Relaxed crystal structures

SrFeO3 (Pm-3m), relaxed in BEEF-vdW:
{"group": "Pm-3m", "cell": {"a": 3.865}, "sites": [["Sr", "1a", 0, 0, 0], ["Fe", "1b", 0.5, 0.5, 0.5], ["O", "3c", 0, 0.5, 0.5]]}
